Relaxed crystal structures

PdIn (Pm-3m), relaxed in LDA:
{"group": "Pm-3m", "cell": {"a": 3.214}, "sites": [["In", "1a", 0, 0, 0], ["Pd", "1b", 0.5, 0.5, 0.5]]}
